Relaxed surfaces of TiV6O17 (C2/m)

Miller indices refer to the conventional cell with roughly a = 39.3 Å, b = 3.6 Å, c = 9.0 Å, beta = 104.4°. A slab's termination, or an adsorbate's site, needn't be the most stable one. Unless it was free, the lattice is the bulk crystal's, which may come from another functional.

A (001) slab (68 O, 4 Ti and 24 V atoms), relaxed in r2SCAN+D4:
96
Lattice="3.5984 0 0 1.7992 19.612 0 0 0 31.6943" pbc="T T F"
O 3.598 8.738 7.364
O 1.799 6.035 7.663
O 1.799 2.973 7.969
O 3.598 0.266 8.3
O 1.799 16.865 8.574
O 3.598 14.139 8.843
V 3.598 8.795 8.918
V 1.799 6.341 9.189
O 3.598 10.541 9.314
O 3.598 6.844 9.442
O 1.799 8.422 9.446
V 1.799 2.99 9.523
V 3.598 0.59 9.823
O 3.598 2.642 9.982
O 1.799 4.737 9.98
O 1.799 1.078 10.084
V 1.799 16.852 10.129
V 3.599 14.447 10.372
O 3.598 16.493 10.583
O 1.799 18.59 10.621
O 1.799 14.935 10.65
Ti 3.598 11.023 11.05
O 3.598 12.854 11.157
O 3.598 8.94 11.434
O 1.799 10.67 11.51
O 1.799 6.76 11.753
Ti 1.799 8.589 11.891
O 3.598 1.029 12.3
O 3.598 4.679 12.277
O 1.799 3.125 12.351
V 1.799 5.172 12.547
V 3.598 2.764 12.804
O 3.598 18.537 12.844
O 3.598 14.878 12.931
O 1.799 16.974 12.945
V 1.799 19.03 13.098
V 3.598 16.623 13.401
O 3.598 11.192 13.498
O 1.799 12.766 13.495
O 1.799 9.07 13.631
V 3.598 13.28 13.735
V 1.799 10.814 14.026
O 1.799 5.507 14.068
O 3.598 2.739 14.358
O 1.799 19.369 14.616
O 3.598 16.626 14.955
O 3.598 13.622 15.251
O 1.799 10.857 15.582
O 3.598 6.819 16.112
O 1.799 4.054 16.443
O 1.799 1.05 16.739
O 1.799 17.919 17.078
O 1.799 14.937 17.336
O 3.599 12.169 17.627
V 3.598 6.862 17.668
V 1.799 4.395 17.96
O 3.598 8.606 18.064
O 3.598 4.909 18.199
O 1.799 6.484 18.196
V 1.799 1.053 18.294
V 1.799 18.258 18.597
O 3.598 0.702 18.75
O 1.799 2.798 18.763
V 1.799 14.912 18.891
O 3.598 18.751 18.851
V 3.599 12.504 19.148
O 3.598 14.551 19.344
O 1.799 12.997 19.417
O 1.799 16.647 19.395
Ti 3.598 9.087 19.803
O 3.599 10.916 19.942
O 3.598 7.006 20.184
O 1.799 8.736 20.26
O 1.799 4.822 20.537
Ti 1.799 6.653 20.644
O 3.598 2.741 21.044
O 1.799 1.183 21.111
O 1.799 18.698 21.074
V 1.799 3.228 21.323
V 3.599 0.824 21.566
O 3.598 16.598 21.61
O 3.598 12.939 21.715
O 1.799 15.034 21.713
V 1.799 17.086 21.871
O 3.598 9.254 22.249
V 3.598 14.685 22.171
O 1.799 10.832 22.252
O 1.799 7.135 22.38
V 3.598 11.335 22.506
V 1.799 8.881 22.776
O 1.799 3.537 22.851
O 3.598 0.811 23.12
O 1.799 17.41 23.395
O 3.598 14.703 23.726
O 3.598 11.641 24.032
O 1.799 8.938 24.33

A (20-1) slab (68 O, 4 Ti and 24 V atoms), relaxed in r2SCAN+D4 with the first 60 atoms held:
96
Lattice="3.5984 0 0 1.7992 19.724 0 0 0 34.8468" pbc="T T F"
O 3.598 16.135 12.147
Ti 3.598 11.841 12.159
V 1.799 6.821 12.572
O 3.598 7.387 12.553
O 1.799 11.728 12.726
O 1.799 3.272 12.96
O 3.598 18.6 13.184
O 3.598 10.145 13.419
O 1.799 14.485 13.591
V 3.598 15.052 13.572
O 1.799 5.737 13.997
Ti 1.799 10.032 13.986
O 3.598 13.074 14.29
V 1.799 3.966 14.352
O 3.598 0.964 14.494
O 1.799 8.326 14.662
O 3.598 16.029 14.782
O 3.598 3.854 14.916
V 1.799 12.969 14.928
O 1.799 11.226 15.336
V 3.598 1.947 15.701
O 1.799 2.5 15.705
O 3.598 6.697 16.066
V 1.799 7.257 16.082
O 1.799 18.134 16.052
O 1.799 13.69 16.307
O 1.799 5.339 16.825
O 3.598 0.858 17.134
O 1.799 8.238 17.292
V 3.598 5.217 17.391
V 1.799 18.804 17.456
O 3.598 15.783 17.555
O 3.598 3.439 17.713
O 3.598 18.682 18.021
O 3.598 10.331 18.539
O 3.598 5.887 18.794
V 3.598 16.764 18.764
O 1.799 17.324 18.781
O 1.799 1.797 19.142
V 3.598 2.35 19.146
O 3.598 12.795 19.511
O 3.598 0.443 19.931
V 3.598 11.052 19.919
O 1.799 7.992 20.065
O 3.598 15.695 20.185
O 3.598 3.333 20.353
V 1.799 0.331 20.495
O 1.799 10.948 20.556
O 3.598 18.284 20.85
Ti 3.598 13.989 20.861
V 1.799 8.969 21.275
O 3.598 9.536 21.255
O 1.799 13.876 21.428
O 1.799 5.421 21.663
O 1.799 1.025 21.886
O 3.598 12.293 22.121
O 1.799 16.634 22.294
V 3.598 17.2 22.275
O 1.799 7.886 22.7
Ti 1.799 12.18 22.688
O 1.799 15.985 7.272
O 1.799 18.417 8.425
V 1.799 16.62 8.692
O 3.598 13.602 8.789
O 3.598 1.245 9.248
O 3.598 16.495 9.262
V 1.799 19.503 9.792
O 3.598 8.165 9.853
V 3.598 14.581 10.002
O 1.799 15.144 10.01
O 3.598 19.369 10.421
O 3.598 10.642 10.811
V 3.598 8.902 11.222
O 1.799 17.958 11.238
O 1.799 5.855 11.351
O 3.598 13.527 11.434
V 3.598 17.911 11.793
O 1.799 8.796 11.863
O 3.599 15.225 22.984
V 1.799 6.11 23.054
O 1.799 10.494 23.413
O 3.598 18.166 23.496
O 3.598 6.063 23.609
V 1.799 15.119 23.625
O 1.799 13.379 24.036
O 1.8 4.652 24.426
O 3.598 8.877 24.837
V 1.799 9.44 24.845
O 1.799 15.857 24.994
V 3.599 4.518 25.055
O 3.599 3.052 25.599
O 1.8 7.526 25.585
O 1.799 10.42 26.058
V 3.599 7.401 26.155
O 3.599 5.604 26.422
O 3.599 8.036 27.575

A (100) slab (34 O, 2 Ti and 12 V atoms), relaxed in r2SCAN+D4:
48
Lattice="3.5984 0 0 0 8.9638 0 0 0 34.7444" pbc="T T F"
O 0 0.484 6.777
V 0 0.627 8.336
O 1.799 1.203 8.609
O 0 7.992 9.035
O 1.799 3.786 9.925
O 0 1.749 10.103
V 1.799 2.271 10.287
V 0 7.739 10.833
O 0 6.2 11.061
O 1.799 8.252 11.097
O 1.799 2.127 12.091
O 0 8.68 12.565
O 1.799 4.621 12.921
V 1.799 8.558 13.118
V 1.799 3.186 13.522
O 1.799 7.186 13.854
O 0 3.055 14.085
O 1.799 0.787 14.428
O 1.799 3.352 15.633
O 0 5.464 15.562
V 0 3.943 15.893
Ti 1.799 0.987 16.262
O 0 1.498 16.518
O 1.799 8.337 17.058
O 0 3.879 17.686
O 1.799 1.755 18.226
Ti 0 2.266 18.483
V 1.799 8.274 18.852
O 0 8.865 19.111
O 1.799 6.753 19.183
O 0 2.466 20.316
O 1.799 0.198 20.66
O 0 5.03 20.891
V 0 0.067 21.222
V 0 3.659 21.626
O 0 7.596 21.823
O 1.799 3.537 22.18
O 0 1.126 22.654
O 0 3.965 23.647
O 1.799 6.017 23.684
V 1.799 4.478 23.912
V 0 0.982 24.457
O 1.799 1.504 24.642
O 0 8.431 24.819
O 1.799 4.224 25.71
O 0 2.05 26.135
V 1.799 2.626 26.409
O 1.799 2.769 27.968
